Relaxed structures from a DFT study of CF4 adsorbed on Si(111), with one H on each top Si atom

They can include metastable forms and reference structures, such as a clean host or a free molecule. Learned potentials proposed many of the starting structures, and made any amorphous part.

A slab (CF4H18Si54), relaxed in r2SCAN+rVV10 with the first 27 atoms held:
77
Lattice="11.531 0 0 -5.7655 9.9862 0 0 0 27" pbc="T T F"
H 1.922 1.11 5
H 5.766 1.11 5
H 9.609 1.11 5
H 0 4.438 5
H 3.844 4.438 5
H 7.687 4.438 5
H -1.922 7.767 5
H 1.922 7.767 5
H 5.766 7.767 5
Si 1.922 1.11 6.496
Si 5.766 1.11 6.496
Si 9.609 1.11 6.496
Si 0 4.438 6.496
Si 3.844 4.438 6.496
Si 7.687 4.438 6.496
Si -1.922 7.767 6.496
Si 1.922 7.767 6.496
Si 5.766 7.767 6.496
Si 0 0 7.28
Si 3.844 0 7.28
Si 7.687 0 7.28
Si -1.922 3.329 7.28
Si 1.922 3.329 7.28
Si 5.766 3.329 7.28
Si -3.844 6.657 7.28
Si 0 6.657 7.28
Si 3.844 6.657 7.28
Si 0.001 0 9.629
Si 3.844 0 9.629
Si 7.689 -0.001 9.626
Si -1.921 3.331 9.63
Si 1.923 3.329 9.629
Si 5.766 3.329 9.629
Si -3.842 6.657 9.631
Si -0.001 6.656 9.63
Si 3.844 6.657 9.629
Si 0.001 2.219 10.415
Si 3.845 2.219 10.416
Si 7.689 2.218 10.411
Si -1.921 5.548 10.426
Si 1.923 5.548 10.415
Si 5.767 5.548 10.417
Si -3.843 8.876 10.416
Si 0.002 8.877 10.411
Si 3.845 8.876 10.414
Si 0.002 2.219 12.766
Si 3.845 2.219 12.767
Si 7.689 2.216 12.759
Si -1.92 5.549 12.783
Si 1.924 5.548 12.767
Si 5.766 5.549 12.768
Si -3.843 8.877 12.768
Si 0.004 8.878 12.76
Si 3.845 8.877 12.765
Si 1.924 1.11 13.529
Si 5.769 1.109 13.526
Si 9.611 1.109 13.527
Si 0.006 4.436 13.533
Si 3.845 4.438 13.53
Si 7.685 4.432 13.526
Si -1.916 7.774 13.528
Si 1.923 7.767 13.527
Si 5.766 7.768 13.53
H 1.923 1.11 15.025
H 5.773 1.107 15.021
H 9.608 1.111 15.023
H 0.02 4.428 15.028
H 3.845 4.438 15.026
H 7.666 4.4 15.019
H -1.899 7.804 15.022
H 1.921 7.769 15.023
H 5.757 7.773 15.025
F -1.931 5.568 16.789
F -3.802 6.656 16.781
C -2.99 5.903 17.51
F 7.903 4.809 17.891
F -2.6 6.583 18.576

A slab (CF4H18Si54), relaxed in r2SCAN+rVV10 with the first 27 atoms held:
77
Lattice="11.531 0 0 -5.7655 9.9862 0 0 0 27" pbc="T T F"
H 1.922 1.11 5
H 5.766 1.11 5
H 9.609 1.11 5
H 0 4.438 5
H 3.844 4.438 5
H 7.687 4.438 5
H -1.922 7.767 5
H 1.922 7.767 5
H 5.766 7.767 5
Si 1.922 1.11 6.496
Si 5.766 1.11 6.496
Si 9.609 1.11 6.496
Si 0 4.438 6.496
Si 3.844 4.438 6.496
Si 7.687 4.438 6.496
Si -1.922 7.767 6.496
Si 1.922 7.767 6.496
Si 5.766 7.767 6.496
Si 0 0 7.28
Si 3.844 0 7.28
Si 7.687 0 7.28
Si -1.922 3.329 7.28
Si 1.922 3.329 7.28
Si 5.766 3.329 7.28
Si -3.844 6.657 7.28
Si 0 6.657 7.28
Si 3.844 6.657 7.28
Si 0 0 9.631
Si 7.688 -0.001 9.629
Si -1.922 3.329 9.628
Si 1.921 3.329 9.629
Si 5.766 3.328 9.627
Si -3.843 6.659 9.63
Si 0 6.657 9.629
Si 3.844 6.658 9.629
Si -1.923 9.985 9.63
Si -0.001 2.22 10.414
Si 3.845 2.219 10.412
Si 7.688 2.219 10.414
Si -1.921 5.548 10.416
Si 1.922 5.548 10.416
Si 5.766 5.547 10.411
Si -3.844 8.876 10.423
Si 0 8.876 10.416
Si 3.845 8.876 10.419
Si -0.002 2.221 12.765
Si 3.846 2.22 12.761
Si 7.687 2.219 12.764
Si -1.921 5.548 12.768
Si 1.923 5.548 12.768
Si 5.767 5.545 12.76
Si -3.844 8.876 12.778
Si 0.001 8.876 12.768
Si 3.845 8.877 12.771
Si 1.923 1.116 13.523
Si 5.766 1.11 13.528
Si 9.608 1.111 13.529
Si 0.001 4.438 13.529
Si 3.846 4.438 13.527
Si 7.688 4.438 13.527
Si -1.919 7.766 13.534
Si 1.923 7.767 13.531
Si 5.765 7.76 13.53
H 1.931 1.143 15.016
H 5.765 1.112 15.023
H 9.601 1.122 15.024
H 0.002 4.435 15.025
H 3.849 4.436 15.022
H 7.685 4.438 15.023
H 5.759 7.732 15.023
H -1.912 7.762 15.029
H 1.922 7.766 15.027
F 5.57 9.813 16.875
F -3.911 9.126 16.961
C -4.844 9.828 17.587
F 1.332 1.092 17.734
F -5.072 9.294 18.775

A slab (CF4H18Si54), relaxed in r2SCAN+rVV10 with the first 27 atoms held:
77
Lattice="11.531 0 0 -5.7655 9.9862 0 0 0 27" pbc="T T F"
H 1.922 1.11 5
H 5.766 1.11 5
H 9.609 1.11 5
H 0 4.438 5
H 3.844 4.438 5
H 7.687 4.438 5
H -1.922 7.767 5
H 1.922 7.767 5
H 5.766 7.767 5
Si 1.922 1.11 6.496
Si 5.766 1.11 6.496
Si 9.609 1.11 6.496
Si 0 4.438 6.496
Si 3.844 4.438 6.496
Si 7.687 4.438 6.496
Si -1.922 7.767 6.496
Si 1.922 7.767 6.496
Si 5.766 7.767 6.496
Si 0 0 7.28
Si 3.844 0 7.28
Si 7.687 0 7.28
Si -1.922 3.329 7.28
Si 1.922 3.329 7.28
Si 5.766 3.329 7.28
Si -3.844 6.657 7.28
Si 0 6.657 7.28
Si 3.844 6.657 7.28
Si 0.001 -0.001 9.63
Si -1.921 3.328 9.629
Si 1.922 3.328 9.629
Si 5.766 3.328 9.627
Si -3.843 6.657 9.629
Si 0.001 6.657 9.629
Si 3.844 6.657 9.629
Si -1.921 9.985 9.629
Si 1.923 9.985 9.629
Si 0.001 2.218 10.417
Si 3.846 2.219 10.413
Si 7.688 2.218 10.414
Si -1.921 5.547 10.417
Si 1.923 5.547 10.417
Si 5.767 5.546 10.413
Si -3.842 8.876 10.417
Si 0.001 8.875 10.417
Si 3.845 8.876 10.417
Si 0.002 2.218 12.77
Si 3.847 2.219 12.762
Si 7.688 2.218 12.764
Si -1.92 5.547 12.769
Si 1.923 5.547 12.769
Si 5.767 5.545 12.762
Si -3.842 8.875 12.77
Si 0.002 8.875 12.769
Si 3.845 8.875 12.769
Si 1.927 1.11 13.526
Si 5.768 1.109 13.528
Si 9.609 1.109 13.528
Si 0.002 4.436 13.532
Si 3.847 4.436 13.528
Si 7.689 4.436 13.528
Si -1.92 7.766 13.532
Si 1.924 7.766 13.532
Si 5.768 7.762 13.526
H 1.941 1.118 15.02
H 5.767 1.111 15.024
H 9.598 1.115 15.022
H 0.002 4.435 15.028
H 3.85 4.434 15.023
H 7.686 4.435 15.024
H 5.767 7.745 15.02
H -1.921 7.766 15.028
H 1.926 7.766 15.028
F 0.031 1.212 17.147
F -4.652 9.326 17.127
F 4.716 9.325 17.157
C -5.728 9.948 17.584
F -5.709 9.944 18.908

A slab (CF4H18Si54), relaxed in r2SCAN+rVV10 with the first 27 atoms held:
77
Lattice="11.531 0 0 -5.7655 9.9862 0 0 0 27" pbc="T T F"
H 1.922 1.11 5
H 5.766 1.11 5
H 9.609 1.11 5
H 0 4.438 5
H 3.844 4.438 5
H 7.687 4.438 5
H -1.922 7.767 5
H 1.922 7.767 5
H 5.766 7.767 5
Si 1.922 1.11 6.496
Si 5.766 1.11 6.496
Si 9.609 1.11 6.496
Si 0 4.438 6.496
Si 3.844 4.438 6.496
Si 7.687 4.438 6.496
Si -1.922 7.767 6.496
Si 1.922 7.767 6.496
Si 5.766 7.767 6.496
Si 0 0 7.28
Si 3.844 0 7.28
Si 7.687 0 7.28
Si -1.922 3.329 7.28
Si 1.922 3.329 7.28
Si 5.766 3.329 7.28
Si -3.844 6.657 7.28
Si 0 6.657 7.28
Si 3.844 6.657 7.28
Si 0 0 9.629
Si 3.845 0 9.626
Si 7.688 0 9.629
Si -1.922 3.329 9.629
Si 1.922 3.329 9.629
Si 5.766 3.331 9.63
Si 0.001 6.657 9.629
Si 3.845 6.657 9.631
Si 7.686 6.656 9.63
Si 0.001 2.219 10.416
Si 3.845 2.218 10.411
Si 7.688 2.219 10.416
Si -1.921 5.548 10.416
Si 1.923 5.548 10.417
Si 5.766 5.548 10.426
Si -3.841 8.877 10.41
Si 0.001 8.876 10.414
Si 3.844 8.876 10.416
Si 0.001 2.219 12.767
Si 3.845 2.217 12.761
Si 7.688 2.219 12.767
Si -1.921 5.548 12.767
Si 1.922 5.548 12.769
Si 5.766 5.548 12.782
Si -3.84 8.878 12.758
Si 0.001 8.876 12.765
Si 3.844 8.877 12.768
Si 1.925 1.109 13.526
Si 5.766 1.109 13.527
Si 9.611 1.109 13.53
Si 0.001 4.438 13.53
Si 3.841 4.431 13.53
Si 7.692 4.436 13.534
Si -1.921 7.767 13.527
Si 1.922 7.767 13.53
Si 5.771 7.774 13.525
H 1.928 1.105 15.021
H 5.764 1.11 15.023
H 9.611 1.109 15.026
H 0.001 4.438 15.026
H 3.825 4.404 15.023
H 7.706 4.428 15.028
H -1.924 7.769 15.023
H 1.911 7.774 15.025
H 5.79 7.808 15.018
F 5.747 5.594 16.803
F 3.871 6.673 16.769
C 4.915 6.341 17.513
F 5.538 7.439 17.911
F 4.504 5.659 18.569
